Relaxed surfaces of ThB12 (Fm-3m)

Miller indices refer to the conventional cell with roughly a = 7.6 Å. A slab's termination, or an adsorbate's site, needn't be the most stable one. Unless it was free, the lattice is the bulk crystal's, which may come from another functional.

A (311) slab (60 B and 5 Th atoms), relaxed in r2SCAN with the first 21 atoms held:
65
Lattice="5.3734 0 0 -2.6867 8.9107 0 0 0 26.3305" pbc="T T F"
Th 0 0 11.247
B 2.687 0.791 11.62
B 1.78 3.796 11.62
B 3.593 3.796 11.62
B -0.906 6.754 11.647
B 0.906 6.754 11.647
B 0.874 2.43 12.392
B 4.499 2.43 12.392
B -1.78 7.017 13.138
B 1.78 7.017 13.138
B 1.78 1.064 13.165
B 3.593 1.064 13.165
B 2.687 4.07 13.165
Th 0 4.86 13.538
B 1.78 2.703 13.938
B 3.593 2.703 13.938
B 2.687 5.651 13.911
B -1.78 8.657 13.911
B 1.78 8.657 13.911
B -0.874 7.291 14.684
B 0.874 7.291 14.684
B 1.861 1.256 8.09
B 3.514 1.257 8.089
B -0.001 4.599 8.333
B -0.001 2.975 8.441
B 0.855 0.013 8.555
B 4.518 0.014 8.556
Th 2.687 3.885 8.896
B -0.849 5.851 9.024
B 0.847 5.851 9.026
B -0.887 7.678 9.344
B 0.887 7.679 9.346
B 0.891 1.853 9.371
B 4.483 1.852 9.372
B -1.856 6.376 10.189
B 1.855 6.376 10.189
B 1.78 2.154 10.862
B 3.592 2.153 10.862
B -0.912 5.123 10.888
B 0.911 5.123 10.889
B 0 8.096 10.876
B 0 0.042 15.442
B 0.895 2.951 15.375
B 4.479 2.951 15.375
B -1.788 5.947 15.485
B 1.789 5.947 15.485
Th 2.687 0.835 15.793
B 0 1.622 16.195
B -0.941 4.596 16.197
B 0.941 4.596 16.196
B -1.799 7.602 16.229
B 1.8 7.602 16.229
B 1.847 3.267 16.864
B 3.527 3.267 16.864
B 4.5 1.95 17.769
B 0.871 1.951 17.771
B -0.969 7.955 17.751
B 0.97 7.954 17.751
B -0.878 3.757 18.095
B 0.878 3.759 18.093
Th 2.686 5.795 18.098
B 0 6.736 18.305
B 1.82 0.641 18.401
B 3.552 0.639 18.4
B -0.001 5.064 18.485

A (210) slab (84 B and 7 Th atoms), relaxed in r2SCAN with the first 36 atoms held:
91
Lattice="7.5991 0 0 -3.7995 8.496 0 0 0 27.555" pbc="T T F"
B 2.518 2.846 11.802
B 5.081 2.846 11.802
B -1.282 5.671 11.782
B 1.282 5.671 11.782
B 0 8.476 11.802
B 2.518 1.126 12.375
B 5.081 1.126 12.375
B -1.282 3.951 12.355
B 1.282 3.951 12.355
B 0 6.817 12.355
B 3.8 2.272 12.948
Th 3.8 5.098 12.928
B 3.8 7.923 12.908
B 1.282 0.573 13.481
B 6.317 0.573 13.481
B 0 3.378 13.501
B -1.282 6.244 13.501
B 1.282 6.244 13.501
B 0 1.72 14.054
B -1.282 4.524 14.074
B 1.282 4.524 14.074
B -2.518 7.35 14.054
B 2.518 7.35 14.054
Th 3.8 0 14.627
B 3.8 2.825 14.607
B 0 5.671 14.647
B 1.282 1.146 15.2
B 6.317 1.146 15.2
B 2.518 3.972 15.18
B 5.081 3.972 15.18
B 3.8 6.777 15.2
B 2.518 2.252 15.753
B 5.081 2.252 15.753
B 3.8 5.118 15.753
B -2.518 7.923 15.773
B 2.518 7.923 15.773
Th 3.8 3.31 7.929
B 3.8 5.911 7.924
B -2.937 7.214 8.5
B 2.937 7.214 8.5
B 0 1.737 8.563
B -1.368 4.363 8.748
B 1.368 4.363 8.748
B 1.317 2.746 8.937
B 6.282 2.746 8.937
B -2.451 5.576 8.939
B 2.451 5.576 8.939
B 0 0.091 8.976
B 3.8 1.089 9.542
Th 0 6.789 9.527
B 0 3.952 9.606
B 2.548 2.219 10.092
B 5.051 2.219 10.092
B 3.8 4.997 10.073
B -2.5 7.938 10.149
B 2.5 7.938 10.149
B 2.535 0.524 10.644
B 5.064 0.524 10.644
B 3.8 3.389 10.669
B -2.504 6.227 10.668
B 2.504 6.227 10.668
Th 0 1.673 11.243
B 0 4.534 11.238
B 3.8 7.373 11.275
B 0 0.567 16.325
Th 0 3.411 16.333
B 0 6.259 16.268
B 3.8 1.706 16.882
B 2.456 4.597 16.88
B 5.143 4.597 16.88
B -1.307 7.345 16.86
B 1.307 7.345 16.86
B -1.219 5.64 17.394
B 1.219 5.64 17.394
B 2.627 2.861 17.515
B 4.972 2.861 17.515
B 3.8 0.127 17.563
B 3.8 4.146 17.769
B 0 1.225 17.955
Th 3.8 6.832 17.987
B 1.353 2.424 18.636
B 6.246 2.424 18.636
B -1.459 8.029 18.555
B 1.459 8.029 18.555
B 0 5.025 18.698
B 1.378 0.83 18.784
B 6.221 0.83 18.784
B 0 3.34 19.015
B -0.858 6.434 19.002
B 0.858 6.434 19.002
B 0 7.835 19.144

A (331) slab (144 B and 12 Th atoms), relaxed in r2SCAN with the first 68 atoms held:
156
Lattice="10.7467 0 0 2.6867 11.711 0 0 0 26.6265" pbc="T T F"
B 0.906 2.659 11.297
B 4.467 2.659 11.297
B 6.28 2.659 11.297
B 9.84 2.659 11.297
B 1.78 6.557 11.276
B 3.593 6.557 11.276
B 7.154 6.557 11.276
B 8.966 6.557 11.276
B 2.687 0.201 11.843
B 8.06 0.201 11.843
B 5.373 4.114 11.885
B 10.747 4.114 11.885
B 4.499 8.013 11.864
B 6.248 8.013 11.864
B 9.873 8.013 11.864
B 11.621 8.013 11.864
B 1.78 1.656 12.431
B 3.593 1.656 12.431
B 7.154 1.656 12.431
B 8.966 1.656 12.431
B 3.593 9.468 12.452
B 7.154 9.468 12.452
B 8.966 9.468 12.452
B 12.527 9.468 12.452
Th 2.687 4.315 12.736
Th 8.06 4.315 12.736
B 1.78 6.973 13.04
B 3.593 6.973 13.04
B 7.154 6.973 13.04
B 8.966 6.973 13.04
B 4.467 10.872 13.019
B 6.28 10.872 13.019
B 9.84 10.872 13.019
B 11.653 10.872 13.019
B 0.874 0.616 13.607
B 4.499 0.616 13.607
B 6.248 0.616 13.607
B 9.873 0.616 13.607
B 5.373 4.515 13.586
B 10.747 4.515 13.586
B 2.687 8.429 13.628
B 8.06 8.429 13.628
B 1.78 2.072 14.195
B 3.593 2.072 14.195
B 7.154 2.072 14.195
B 8.966 2.072 14.195
B 4.467 5.97 14.175
B 6.28 5.97 14.175
B 9.84 5.97 14.175
B 11.653 5.97 14.175
Th 5.373 8.629 14.479
Th 10.747 8.629 14.479
B 0.906 3.476 14.763
B 4.467 3.476 14.763
B 6.28 3.476 14.763
B 9.84 3.476 14.763
B 4.467 11.288 14.783
B 6.28 11.288 14.783
B 9.84 11.288 14.783
B 11.653 11.288 14.783
B 2.687 8.83 15.33
B 8.06 8.83 15.33
B 2.687 1.032 15.371
B 8.06 1.032 15.371
B 1.813 4.931 15.351
B 3.561 4.931 15.351
B 7.186 4.931 15.351
B 8.934 4.931 15.351
B 3.552 5.372 8.223
B 8.914 5.374 8.227
B 1.911 5.539 8.235
B 7.276 5.544 8.234
B 2.839 6.792 8.547
B 8.203 6.797 8.55
B 6.192 11.121 8.694
B 11.566 11.123 8.691
B 1.526 1.529 8.767
B 6.895 1.529 8.764
B 4.521 11.692 8.752
B 9.893 11.692 8.753
B 4.505 4.146 8.926
B 9.881 4.16 8.932
B 3.237 1.024 8.966
B 8.609 1.025 8.964
B 6.26 4.562 9.055
B 11.638 4.559 9.055
Th 5.432 7.303 9.17
Th 10.803 7.294 9.17
B 6.009 2.824 9.272
B 11.381 2.819 9.278
B 4.18 2.422 9.508
B 9.555 2.423 9.51
B 4.607 10.131 9.561
B 9.979 10.131 9.563
B 6.295 9.913 9.727
B 11.667 9.91 9.72
B 2.765 7.593 10.087
B 8.134 7.596 10.087
B 8.856 3.748 10.247
B 3.485 3.749 10.251
B 1.757 3.755 10.265
B 7.13 3.758 10.266
B 5.411 11.436 10.283
B 10.786 11.436 10.282
B 3.625 9.065 10.636
B 9.004 9.058 10.634
B 4.488 5.147 10.678
B 9.857 5.147 10.687
B 6.228 5.232 10.742
B 11.6 5.233 10.741
B 7.212 8.974 10.712
B 12.582 8.97 10.706
Th 5.353 0.032 10.785
Th 10.722 0.032 10.786
B 3.575 10.302 15.922
B 7.206 10.296 15.914
B 8.987 10.285 15.915
B 12.564 10.317 15.889
B 6.265 6.32 15.983
B 4.424 6.361 15.963
B 9.867 6.367 16.012
B 11.701 6.392 15.98
B 8.741 7.568 16.268
Th 5.291 1.211 16.37
Th 10.748 1.22 16.42
B 0.919 3.898 16.397
B 4.402 3.912 16.43
B 6.263 3.942 16.427
B 3.579 7.764 16.537
B 9.776 3.871 16.571
B 7.146 7.693 16.589
B 1.811 7.826 16.585
B 7.882 1.459 17.112
B 5.324 5.321 17.119
B 10.756 5.336 17.145
B 4.529 9.053 17.117
B 6.354 9.074 17.087
B 2.687 1.554 17.165
B 11.821 9.206 17.329
B 8.628 2.914 17.408
B 10.132 9.938 17.426
B 11.553 10.865 17.511
B 3.616 3.021 17.639
B 1.825 3 17.654
B 6.992 3.019 17.664
B 13.043 10.503 17.75
B 3.941 10.576 17.733
B 6.982 10.59 17.72
B 10.04 11.654 17.667
B 8.69 10.685 17.779
B 5.447 11.696 17.756
Th 2.72 5.529 17.906
Th 7.987 5.457 17.886
B 5.313 3.714 17.962
B 11.202 3.965 18.007
B 5.451 10.067 18.069

A (311) slab (120 B and 10 Th atoms), relaxed in r2SCAN:
130
Lattice="5.3734 0 0 0 17.8214 0 0 0 27.076" pbc="T T F"
B 1.863 1.264 8.049
B 3.51 1.264 8.049
B 0 3.011 8.448
B 0 4.641 8.381
B 0.855 0.024 8.512
B 4.519 0.024 8.512
B 2.687 13.527 8.584
B 1.818 9.046 8.69
B 3.555 9.046 8.69
B 2.687 11.86 8.773
Th 2.687 3.911 8.889
Th 0 12.795 8.977
B 1.807 14.831 8.978
B 3.566 14.831 8.978
B 0.85 5.887 9.076
B 4.523 5.887 9.076
B 0.893 1.857 9.332
B 4.48 1.857 9.332
B 0.867 7.745 9.336
B 4.506 7.745 9.336
B 1.721 10.646 9.336
B 3.653 10.646 9.336
B 1.802 16.6 9.304
B 3.571 16.6 9.304
B 1.842 6.456 10.243
B 3.531 6.456 10.243
B 0.839 15.312 10.219
B 4.534 15.312 10.219
B 1.781 2.145 10.817
B 3.593 2.145 10.817
B 2.687 16.993 10.845
B 0.911 5.157 10.907
B 4.462 5.157 10.907
B 0 8.088 10.921
B 0.884 11.01 10.85
B 4.489 11.01 10.85
B 1.75 14.008 10.893
B 3.623 14.008 10.893
Th 0 17.772 11.193
Th 2.687 8.878 11.313
B 2.687 0.766 11.564
B 1.784 3.793 11.568
B 3.59 3.793 11.568
B 0.902 12.663 11.601
B 4.472 12.663 11.601
B 0 9.667 11.656
B 1.788 15.677 11.709
B 3.585 15.677 11.709
B 0.903 6.785 11.757
B 4.471 6.785 11.757
B 0.867 2.419 12.336
B 4.506 2.419 12.336
B 1.814 11.313 12.379
B 3.559 11.313 12.379
B 1.779 1.053 13.099
B 3.594 1.053 13.099
B 2.687 4.074 13.127
B 1.784 7.035 13.221
B 3.589 7.035 13.221
B 0.906 9.958 13.188
B 4.467 9.958 13.188
B 0 12.981 13.15
B 0.903 15.937 13.16
B 4.47 15.937 13.16
Th 0 4.86 13.538
Th 2.687 13.771 13.538
B 1.784 2.686 13.855
B 3.589 2.686 13.855
B 2.687 5.646 13.949
B 0.903 11.605 13.916
B 4.47 11.605 13.916
B 0 14.562 13.926
B 0.906 17.584 13.888
B 4.467 17.584 13.888
B 1.779 8.668 13.977
B 3.594 8.668 13.977
B 0.867 7.301 14.74
B 4.506 7.301 14.74
B 1.814 16.229 14.697
B 3.559 16.229 14.697
B 0.903 2.935 15.319
B 4.471 2.935 15.319
B 0 0.054 15.42
B 1.788 11.865 15.367
B 3.585 11.865 15.367
B 1.784 5.928 15.508
B 3.59 5.928 15.508
B 2.687 8.955 15.512
B 0.902 14.879 15.475
B 4.472 14.879 15.475
Th 2.687 0.843 15.763
Th 0 9.77 15.883
B 0 1.632 16.155
B 0.911 4.563 16.169
B 4.462 4.563 16.169
B 2.687 10.549 16.231
B 1.75 13.534 16.183
B 3.623 13.534 16.183
B 0.884 16.532 16.226
B 4.489 16.532 16.226
B 1.781 7.576 16.259
B 3.593 7.576 16.259
B 1.842 3.265 16.833
B 3.531 3.265 16.833
B 0.839 12.23 16.857
B 4.534 12.23 16.857
B 0.867 1.976 17.74
B 4.506 1.976 17.74
B 0.893 7.864 17.744
B 4.48 7.864 17.744
B 1.721 16.896 17.74
B 3.653 16.896 17.74
B 1.802 10.942 17.772
B 3.571 10.942 17.772
B 0.85 3.833 18
B 4.523 3.833 18
B 1.807 12.711 18.098
B 3.566 12.711 18.098
Th 0 14.747 18.099
Th 2.687 5.81 18.187
B 2.687 15.682 18.303
B 1.818 0.674 18.386
B 3.555 0.674 18.386
B 2.687 14.015 18.492
B 0 6.71 18.628
B 0.855 9.697 18.564
B 4.519 9.697 18.564
B 0 5.08 18.695
B 1.863 8.457 19.028
B 3.51 8.457 19.028
